Relaxed structures: Fm-3m PbTe(111) on F-43m InP(111)B

6 cells of PbTe(111) on 8 of InP(111)B, with [1-21] along [10-1]; the film is strained by +4.4% and +4.4% in the plane and −5.5% along its normal. The learned potential PET-MAD placed the film on the substrate, for up to three pairs of terminations. DFT then relaxed up to 6 Å on each side of the interface, with the rest of the substrate held and the rest of the film rigid, and the same atoms of each slab alone.

The interface (56 In, 56 P, 36 Pb and 36 Te atoms), relaxed in r2SCAN+rVV10:
184
Lattice="8.3241 0 0 0 14.4177 0 0 0 57.6" pbc="T T F"
In 4.173 2.575 6.886
In 2.248 5.921 6.884
In 6.102 5.916 6.884
In 0.011 9.783 6.886
In 1.94 13.124 6.884
In 6.41 13.13 6.884
P 0.015 0.289 7.001
P 1.844 3.461 6.997
P 6.506 3.456 7
P 4.177 7.498 7.001
P 2.344 10.665 7
P 6.006 10.67 6.997
P 0.013 7.205 7.069
P 4.175 14.414 7.069
In 0.009 0.018 9.589
In 2.071 3.595 9.586
In 6.266 3.595 9.589
In 4.171 7.227 9.589
In 2.104 10.803 9.589
In 6.234 10.804 9.586
In 4.172 -0.001 9.679
In 0.01 7.208 9.679
P 2.083 1.206 10.477
P 6.259 1.204 10.477
P 0.007 4.796 10.477
P 4.169 4.805 10.458
P 2.097 8.413 10.477
P 6.245 8.415 10.477
P 0.007 12.014 10.458
P 4.169 12.005 10.477
In 2.081 1.202 13.017
In 6.243 1.202 13.017
In 0 4.806 13.017
In 4.162 4.806 13.017
In 2.081 8.41 13.017
In 6.243 8.41 13.017
In 0 12.015 13.017
In 4.162 12.015 13.017
P 0 2.403 13.867
P 4.162 2.403 13.867
P 2.081 6.007 13.867
P 6.243 6.007 13.867
P 0 9.612 13.867
P 4.162 9.612 13.867
P 2.081 13.216 13.867
P 6.243 13.216 13.867
In 0 2.403 16.416
In 4.162 2.403 16.416
In 2.081 6.007 16.416
In 6.243 6.007 16.416
In 0 9.612 16.416
In 4.162 9.612 16.416
In 2.081 13.216 16.416
In 6.243 13.216 16.416
P 0 0 17.265
P 4.162 0 17.265
P 2.081 3.604 17.265
P 6.243 3.604 17.265
P 0 7.209 17.265
P 4.162 7.209 17.265
P 2.081 10.813 17.265
P 6.243 10.813 17.265
In 0 0 19.814
In 4.162 0 19.814
In 2.081 3.604 19.814
In 6.243 3.604 19.814
In 0 7.209 19.814
In 4.162 7.209 19.814
In 2.081 10.813 19.814
In 6.243 10.813 19.814
P 2.081 1.202 20.663
P 6.243 1.202 20.663
P 0 4.806 20.663
P 4.162 4.806 20.663
P 2.081 8.41 20.663
P 6.243 8.41 20.663
P 0 12.015 20.663
P 4.162 12.015 20.663
In 2.081 1.202 23.212
In 6.243 1.202 23.212
In 0 4.806 23.212
In 4.162 4.806 23.212
In 2.081 8.41 23.212
In 6.243 8.41 23.212
In 0 12.015 23.212
In 4.162 12.015 23.212
P 6.243 6 23.879
P 6.247 13.208 24.03
P 4.159 2.408 24.075
P 8.32 2.412 24.084
P 2.084 6.009 24.133
P 4.173 9.607 24.098
P 8.309 9.602 24.085
P 2.081 13.23 24.11
In 6.254 5.99 26.333
In 4.191 2.382 26.632
In 8.248 2.41 26.647
In 8.294 9.468 26.644
In 6.268 13.305 26.56
In 2.1 6.053 26.736
In 4.245 9.497 26.671
In 2.076 13.324 26.691
P 2.105 10.777 27.306
P 2.064 3.583 27.484
P 6.272 10.869 27.494
P 4.24 0.009 27.621
P 6.2 3.678 27.598
P 4.296 7.128 27.577
P 8.226 7.094 27.583
P 8.268 0.048 27.66
Pb 6.177 1.142 29.438
Pb 6.229 6.067 29.49
Pb 1.187 11.18 29.727
In 2.013 3.603 29.997
In 6.028 10.918 30.01
Te 7.48 8.737 31.249
Te 3.282 1.379 31.333
Te 7.782 3.594 31.333
Te 3.253 5.853 31.302
Te 3.608 10.858 31.433
Te 7.193 13.206 31.42
Pb 0.625 1.269 33.131
Pb 4.567 3.636 33.107
Pb 0.667 5.946 33.105
Pb 4.832 8.391 33.146
Pb 4.686 13.362 33.21
Pb 0.382 10.844 33.311
Te 1.922 3.657 34.932
Te 6.121 6.071 34.943
Te 1.952 8.486 34.892
Te 6.044 10.826 34.922
Te 6.119 1.252 34.973
Te 1.866 13.255 35.007
Pb 3.302 1.246 36.712
Pb 7.464 3.649 36.712
Pb 3.302 6.052 36.712
Pb 7.464 8.455 36.712
Pb 3.302 10.858 36.712
Pb 7.464 13.261 36.712
Te 0.527 1.246 38.488
Te 4.689 3.649 38.488
Te 0.527 6.052 38.488
Te 4.689 8.455 38.488
Te 0.527 10.858 38.488
Te 4.689 13.261 38.488
Pb 6.076 1.246 40.265
Pb 1.914 3.649 40.265
Pb 6.076 6.052 40.265
Pb 1.914 8.455 40.265
Pb 6.076 10.858 40.265
Pb 1.914 13.261 40.265
Te 3.302 1.246 42.041
Te 7.464 3.649 42.041
Te 3.302 6.052 42.041
Te 7.464 8.455 42.041
Te 3.302 10.858 42.041
Te 7.464 13.261 42.041
Pb 0.527 1.246 43.817
Pb 4.689 3.649 43.817
Pb 0.527 6.052 43.817
Pb 4.689 8.455 43.817
Pb 0.527 10.858 43.817
Pb 4.689 13.261 43.817
Te 6.076 1.246 45.593
Te 1.914 3.649 45.593
Te 6.076 6.052 45.593
Te 1.914 8.455 45.593
Te 6.076 10.858 45.593
Te 1.914 13.261 45.593
Pb 7.553 3.653 47.244
Pb 7.553 8.459 47.244
Pb 7.553 13.264 47.244
Pb 3.38 1.246 47.536
Pb 3.38 6.052 47.536
Pb 3.38 10.858 47.536
Te 0.635 1.246 49.229
Te 4.56 3.647 49.223
Te 0.635 6.051 49.229
Te 4.56 8.453 49.223
Te 0.635 10.857 49.229
Te 4.56 13.258 49.223
Pb 1.987 3.65 50.658
Pb 1.987 8.456 50.658
Pb 1.987 13.262 50.658

The strained slab of Fm-3m PbTe(111) alone (36 Pb and 36 Te atoms), relaxed in r2SCAN+rVV10:
72
Lattice="8.3241 0 0 0 14.4177 0 0 0 34.56" pbc="T T F"
Pb 6 1.243 6.974
Pb 6 6.048 6.973
Pb 6 10.854 6.973
Te 7.392 3.646 8.339
Te 7.392 8.451 8.339
Te 7.392 13.257 8.339
Te 3.429 1.244 8.393
Te 3.429 6.05 8.393
Te 3.429 10.855 8.393
Pb 4.645 3.646 10.055
Pb 4.645 8.452 10.055
Pb 4.645 13.258 10.055
Pb 0.477 1.243 10.313
Pb 0.477 6.049 10.313
Pb 0.477 10.855 10.313
Te 1.883 3.646 11.941
Te 1.883 8.452 11.941
Te 1.883 13.258 11.941
Te 6.165 1.242 11.997
Te 6.165 6.048 11.997
Te 6.165 10.854 11.997
Pb 3.313 1.242 13.753
Pb 7.475 3.645 13.753
Pb 3.313 6.048 13.753
Pb 7.475 8.451 13.753
Pb 3.313 10.854 13.753
Pb 7.475 13.257 13.753
Te 0.539 1.242 15.53
Te 4.701 3.645 15.53
Te 0.539 6.048 15.53
Te 4.701 8.451 15.53
Te 0.539 10.854 15.53
Te 4.701 13.257 15.53
Pb 6.088 1.242 17.306
Pb 1.926 3.645 17.306
Pb 6.088 6.048 17.306
Pb 1.926 8.451 17.306
Pb 6.088 10.854 17.306
Pb 1.926 13.257 17.306
Te 3.313 1.242 19.082
Te 7.475 3.645 19.082
Te 3.313 6.048 19.082
Te 7.475 8.451 19.082
Te 3.313 10.854 19.082
Te 7.475 13.257 19.082
Pb 0.539 1.242 20.858
Pb 4.701 3.645 20.858
Pb 0.539 6.048 20.858
Pb 4.701 8.451 20.858
Pb 0.539 10.854 20.858
Pb 4.701 13.257 20.858
Te 6.088 1.242 22.634
Te 1.926 3.645 22.634
Te 6.088 6.048 22.634
Te 1.926 8.451 22.634
Te 6.088 10.854 22.634
Te 1.926 13.257 22.634
Pb 7.564 3.649 24.286
Pb 7.564 8.455 24.286
Pb 7.564 13.261 24.286
Pb 3.392 1.242 24.577
Pb 3.392 6.048 24.577
Pb 3.392 10.854 24.577
Te 0.647 1.242 26.27
Te 4.571 3.643 26.264
Te 0.647 6.048 26.27
Te 4.571 8.449 26.264
Te 0.647 10.853 26.27
Te 4.571 13.255 26.264
Pb 1.998 3.646 27.699
Pb 1.998 8.452 27.699
Pb 1.998 13.258 27.699

The interface (56 In, 56 P, 36 Pb and 36 Te atoms), relaxed in r2SCAN+rVV10:
184
Lattice="8.3241 0 0 0 14.4177 0 0 0 60.48" pbc="T T F"
P 6.245 6.01 7.154
P 2.083 13.219 7.154
In 6.247 3.839 8.722
In 4.372 7.098 8.728
In 8.122 7.091 8.729
In 2.085 11.048 8.722
In 0.21 14.307 8.728
In 3.959 14.3 8.729
P 6.247 1.202 9.311
P 2.085 8.411 9.311
In 2.088 3.614 9.613
In 6.25 10.823 9.613
P 2.087 1.191 9.902
P 4.189 4.822 9.903
P 8.31 4.817 9.902
P 6.249 8.4 9.902
P 0.026 12.03 9.903
P 4.149 12.025 9.902
In 6.242 1.203 12.091
In 2.08 8.412 12.091
In 2.081 1.203 12.428
In 0.002 4.806 12.427
In 4.161 4.806 12.429
In 6.243 8.412 12.428
In 4.164 12.015 12.427
In 8.323 12.015 12.429
P 0 2.403 13.188
P 4.162 2.403 13.188
P 2.081 6.007 13.188
P 6.243 6.007 13.188
P 0 9.612 13.188
P 4.162 9.612 13.188
P 2.081 13.216 13.188
P 6.243 13.216 13.188
In 0 2.403 15.737
In 4.162 2.403 15.737
In 2.081 6.007 15.737
In 6.243 6.007 15.737
In 0 9.612 15.737
In 4.162 9.612 15.737
In 2.081 13.216 15.737
In 6.243 13.216 15.737
P 0 0 16.586
P 4.162 0 16.586
P 2.081 3.604 16.586
P 6.243 3.604 16.586
P 0 7.209 16.586
P 4.162 7.209 16.586
P 2.081 10.813 16.586
P 6.243 10.813 16.586
In 0 0 19.135
In 4.162 0 19.135
In 2.081 3.604 19.135
In 6.243 3.604 19.135
In 0 7.209 19.135
In 4.162 7.209 19.135
In 2.081 10.813 19.135
In 6.243 10.813 19.135
P 2.081 1.202 19.985
P 6.243 1.202 19.985
P 0 4.806 19.985
P 4.162 4.806 19.985
P 2.081 8.41 19.985
P 6.243 8.41 19.985
P 0 12.015 19.985
P 4.162 12.015 19.985
In 2.081 1.202 22.533
In 6.243 1.202 22.533
In 0 4.806 22.533
In 4.162 4.806 22.533
In 2.081 8.41 22.533
In 6.243 8.41 22.533
In 0 12.015 22.533
In 4.162 12.015 22.533
P 0 2.403 23.383
P 4.162 2.403 23.383
P 2.081 6.007 23.383
P 6.243 6.007 23.383
P 0 9.612 23.383
P 4.162 9.612 23.383
P 2.081 13.216 23.383
P 6.243 13.216 23.383
In 0.033 2.365 25.936
In 4.119 2.401 25.938
In 6.133 6.061 25.93
In 4.118 9.637 25.945
In 8.265 9.665 25.934
In 6.218 13.244 25.915
In 2.093 13.257 25.936
In 2.05 6.009 25.959
P 6.265 3.628 26.695
P 4.165 0.008 26.82
P 4.079 7.245 26.814
P 8.243 7.215 26.758
P 2.036 10.858 26.849
P 6.174 10.866 26.79
P 8.322 14.401 26.78
P 2.044 3.612 26.903
In 5.82 3.362 29.143
In 8.037 7.985 29.153
In 0.15 0.118 29.337
In 5.644 11.262 29.312
In 2.631 3.127 29.389
In 3.936 7.188 29.388
In 1.699 10.595 29.384
In 4.228 14.053 29.411
P 8.045 12.085 30.093
P 6.271 1.102 30.172
P 5.852 8.776 30.177
P 4.235 4.82 30.436
P 2.242 0.921 30.509
P 1.865 8.345 30.468
Pb 6.936 7.466 32.439
Pb 7.048 2.391 32.515
Pb 7.343 12.104 32.674
Te 4.59 12.14 33.541
Te 0.221 0.054 33.874
Te 4.423 2.505 33.88
Te 0.281 4.981 33.91
Te 4.369 7.321 33.906
Te 0.187 9.718 33.878
Pb 5.632 0.142 35.515
Pb 5.768 4.921 35.469
Pb 5.63 9.699 35.519
Pb 1.526 2.729 35.702
Pb 1.524 7.177 35.727
Pb 1.544 12.139 35.879
Te 2.974 0.075 37.416
Te 7.206 2.474 37.436
Te 2.947 4.918 37.423
Te 2.982 9.786 37.429
Te 7.231 12.126 37.448
Te 7.18 7.385 37.451
Pb 0.203 0.122 39.197
Pb 4.365 2.525 39.197
Pb 0.203 4.928 39.197
Pb 4.365 7.331 39.197
Pb 0.203 9.734 39.197
Pb 4.365 12.137 39.197
Te 5.753 0.122 40.974
Te 1.59 2.525 40.974
Te 5.753 4.928 40.974
Te 1.59 7.331 40.974
Te 5.753 9.734 40.974
Te 1.59 12.137 40.974
Pb 2.978 0.122 42.75
Pb 7.14 2.525 42.75
Pb 2.978 4.928 42.75
Pb 7.14 7.331 42.75
Pb 2.978 9.734 42.75
Pb 7.14 12.137 42.75
Te 0.203 0.122 44.526
Te 4.365 2.525 44.526
Te 0.203 4.928 44.526
Te 4.365 7.331 44.526
Te 0.203 9.734 44.526
Te 4.365 12.137 44.526
Pb 5.753 0.122 46.302
Pb 1.59 2.525 46.302
Pb 5.753 4.928 46.302
Pb 1.59 7.331 46.302
Pb 5.753 9.734 46.302
Pb 1.59 12.137 46.302
Te 2.978 0.122 48.078
Te 7.14 2.525 48.078
Te 2.978 4.928 48.078
Te 7.14 7.331 48.078
Te 2.978 9.734 48.078
Te 7.14 12.137 48.078
Pb 0.292 0.125 49.73
Pb 0.292 4.931 49.73
Pb 0.292 9.737 49.73
Pb 4.444 2.525 50.021
Pb 4.444 7.33 50.021
Pb 4.444 12.136 50.021
Te 5.623 0.119 51.708
Te 1.699 2.524 51.714
Te 5.623 4.925 51.708
Te 1.699 7.33 51.714
Te 5.623 9.731 51.708
Te 1.699 12.136 51.714
Pb 3.05 0.123 53.143
Pb 3.05 4.929 53.143
Pb 3.05 9.735 53.143
